Relaxed surfaces of N9Sc8Ca2 (R-3m)

Miller indices refer to the conventional cell with roughly a = 3.2 Å, c = 81.8 Å. A slab's termination, or an adsorbate's site, needn't be the most stable one. Unless it was free, the lattice is the bulk crystal's, which may come from another functional.

A (0001) slab (2 Ca, 9 N and 8 Sc atoms), relaxed in r2SCAN:
19
Lattice="3.2213 0 0 -1.6107 2.7897 0 0 0 38.3371" pbc="T T F"
Ca 0 0 7.516
N 1.611 0.93 8.821
Sc 0 1.86 10.136
N 0 0 11.411
Sc 1.611 0.93 12.717
N 0 1.86 13.997
Sc 0 0 15.298
N 1.611 0.93 16.583
Sc 0 1.86 17.878
N 0 0 19.169
Sc 1.611 0.93 20.459
N 0 1.86 21.754
Sc 0 0 23.039
N 1.611 0.93 24.34
Sc 0 1.86 25.62
N 0 0 26.926
Sc 1.611 0.93 28.201
N 0 1.86 29.516
Ca 0 0 30.821
